Relaxed structures: Im-3m W(110) on P63mc MgTe(10-10)

14 cells of W(110) on 3 of MgTe(10-10), with [1-10] along [1-210]; the film is strained by +1.9% and +0.9% in the plane and −0.9% along its normal. The learned potential PET-MAD placed the film on the substrate, for up to three pairs of terminations. DFT then relaxed up to 6 Å on each side of the interface, with the rest of the substrate held and the rest of the film rigid, and the same atoms of each slab alone.

The interface (Mg30Te30W84), relaxed in r2SCAN+rVV10:
144
Lattice="4.5544 0 0 0 22.3084 0 0 0 44.8" pbc="T T F"
Te 4.552 4.424 7.207
Te 4.552 11.861 7.207
Te 4.552 19.297 7.207
Mg 0.001 6.939 8.067
Mg 0.001 14.375 8.067
Mg 0.001 21.811 8.067
Mg 2.276 3.749 8.63
Mg 2.276 11.185 8.63
Mg 2.276 18.621 8.63
Te 2.28 0.881 8.765
Te 2.28 8.317 8.765
Te 2.28 15.753 8.765
Te 2.277 4.636 11.335
Te 2.277 12.072 11.335
Te 2.277 19.508 11.335
Mg 2.276 7.42 11.426
Mg 2.276 14.856 11.426
Mg 2.276 22.292 11.426
Te 0 0.947 12.68
Mg 0 3.738 12.68
Te 0 8.383 12.68
Mg 0 11.174 12.68
Te 0 15.819 12.68
Mg 0 18.61 12.68
Mg 0 0.02 15.309
Te 0 4.665 15.309
Mg 0 7.456 15.309
Te 0 12.101 15.309
Mg 0 14.892 15.309
Te 0 19.537 15.309
Te 2.277 0.947 16.624
Mg 2.277 3.738 16.624
Te 2.277 8.383 16.624
Mg 2.277 11.174 16.624
Te 2.277 15.819 16.624
Mg 2.277 18.61 16.624
Mg 2.277 0.02 19.253
Te 2.277 4.665 19.253
Mg 2.277 7.456 19.253
Te 2.277 12.101 19.253
Mg 2.277 14.892 19.253
Te 2.277 19.537 19.253
Mg 4.54 10.989 20.433
Te 0.002 15.904 20.443
Mg 0.027 3.564 20.493
Mg 0 18.657 20.453
Te 0.059 0.79 20.796
Te 4.509 8.269 20.804
Te 3.804 12.291 22.846
Te 0.831 4.937 22.886
Mg 4.143 14.964 22.947
Te 3.965 19.508 23
Mg 4.399 7.413 23.907
Mg 0.528 21.93 23.97
Mg 3.157 4.367 24.332
Te 2.883 1.409 24.384
Te 1.983 9.318 24.403
Mg 1.492 12.357 24.395
Te 1.86 15.713 24.433
Mg 1.645 18.747 24.395
W 1.34 7.626 26.629
W 3.667 9.222 26.641
W 3.637 22.012 26.644
W 1.307 1.274 26.672
W 3.608 2.872 26.718
W 1.302 4.493 26.687
W 3.619 6.08 26.706
W 1.384 10.807 26.727
W 3.694 12.422 26.677
W 1.385 14.047 26.713
W 3.677 15.627 26.68
W 1.374 17.222 26.742
W 3.66 18.871 26.683
W 1.349 20.465 26.736
W 3.611 1.276 28.846
W 1.328 2.881 28.839
W 1.343 6.039 28.848
W 3.643 7.656 28.827
W 1.376 9.225 28.838
W 3.663 10.845 28.825
W 3.663 14.024 28.825
W 3.656 17.215 28.836
W 1.342 22.009 28.845
W 3.612 4.477 28.867
W 1.381 12.431 28.873
W 1.376 15.626 28.864
W 1.37 18.832 28.872
W 3.639 20.391 28.854
W 1.348 1.287 31.064
W 3.624 2.875 31.064
W 1.35 4.469 31.066
W 3.632 6.059 31.069
W 1.363 7.651 31.056
W 3.647 9.246 31.058
W 1.373 10.834 31.058
W 3.651 12.43 31.068
W 1.373 14.025 31.061
W 3.649 15.622 31.059
W 1.369 17.215 31.064
W 3.642 18.811 31.068
W 1.359 20.405 31.075
W 3.63 21.999 31.062
W 3.639 1.279 33.275
W 1.362 2.872 33.275
W 3.639 4.466 33.275
W 1.362 6.059 33.275
W 3.639 7.652 33.275
W 1.362 9.246 33.275
W 3.639 10.839 33.275
W 1.362 12.433 33.275
W 3.639 14.026 33.275
W 1.362 15.62 33.275
W 3.639 17.213 33.275
W 1.362 18.807 33.275
W 3.639 20.4 33.275
W 1.362 21.994 33.275
W 1.362 1.277 35.483
W 3.639 2.87 35.483
W 1.362 4.464 35.483
W 3.639 6.057 35.483
W 1.362 7.651 35.483
W 3.639 9.244 35.483
W 1.362 10.838 35.483
W 3.639 12.431 35.483
W 1.362 14.025 35.483
W 3.639 15.618 35.483
W 1.362 17.212 35.483
W 3.639 18.805 35.483
W 1.362 20.399 35.483
W 3.639 21.992 35.483
W 3.636 1.277 37.607
W 1.359 2.87 37.607
W 3.636 4.464 37.607
W 1.359 6.057 37.607
W 3.636 7.651 37.607
W 1.359 9.244 37.607
W 3.636 10.838 37.607
W 1.359 12.431 37.607
W 3.636 14.025 37.607
W 1.359 15.618 37.607
W 3.636 17.212 37.607
W 1.359 18.805 37.607
W 3.636 20.399 37.607
W 1.359 21.992 37.607

The strained slab of Im-3m W(110) alone (W84), relaxed in r2SCAN+rVV10:
84
Lattice="4.5544 0 0 0 22.3084 0 0 0 24" pbc="T T F"
W 1.357 1.28 6.55
W 3.634 2.873 6.55
W 1.357 4.466 6.55
W 3.634 6.06 6.55
W 1.357 7.653 6.55
W 3.634 9.247 6.55
W 1.357 10.84 6.55
W 3.634 12.434 6.55
W 1.357 14.027 6.55
W 3.634 15.621 6.55
W 1.357 17.214 6.55
W 3.634 18.808 6.55
W 1.357 20.401 6.55
W 3.634 21.995 6.55
W 3.633 1.28 8.674
W 1.356 2.873 8.674
W 3.633 4.467 8.674
W 1.356 6.06 8.674
W 3.633 7.654 8.674
W 1.356 9.247 8.674
W 3.634 10.841 8.674
W 1.356 12.434 8.674
W 3.634 14.028 8.674
W 1.356 15.621 8.674
W 3.633 17.215 8.674
W 1.356 18.808 8.674
W 3.633 20.401 8.674
W 1.356 21.995 8.674
W 1.356 1.28 10.902
W 3.634 2.874 10.902
W 1.356 4.467 10.902
W 3.634 6.061 10.902
W 1.357 7.654 10.902
W 3.634 9.248 10.902
W 1.356 10.841 10.902
W 3.634 12.434 10.902
W 1.357 14.028 10.902
W 3.634 15.621 10.902
W 1.356 17.215 10.902
W 3.634 18.808 10.902
W 1.356 20.402 10.902
W 3.634 21.995 10.902
W 3.634 1.28 13.109
W 1.357 2.874 13.109
W 3.634 4.467 13.109
W 1.357 6.061 13.109
W 3.634 7.654 13.109
W 1.357 9.248 13.109
W 3.634 10.841 13.109
W 1.357 12.435 13.109
W 3.634 14.028 13.109
W 1.357 15.622 13.109
W 3.634 17.215 13.109
W 1.357 18.808 13.109
W 3.634 20.402 13.109
W 1.357 21.995 13.109
W 1.357 1.279 15.317
W 3.634 2.872 15.317
W 1.357 4.466 15.317
W 3.634 6.059 15.317
W 1.357 7.653 15.317
W 3.634 9.246 15.317
W 1.357 10.84 15.317
W 3.634 12.433 15.317
W 1.357 14.027 15.317
W 3.634 15.62 15.317
W 1.357 17.213 15.317
W 3.634 18.807 15.317
W 1.357 20.4 15.317
W 3.634 21.994 15.317
W 3.631 1.279 17.441
W 1.354 2.872 17.441
W 3.631 4.466 17.441
W 1.354 6.059 17.441
W 3.631 7.653 17.441
W 1.354 9.246 17.441
W 3.631 10.84 17.441
W 1.354 12.433 17.441
W 3.631 14.027 17.441
W 1.354 15.62 17.441
W 3.631 17.213 17.441
W 1.354 18.807 17.441
W 3.631 20.4 17.441
W 1.354 21.994 17.441
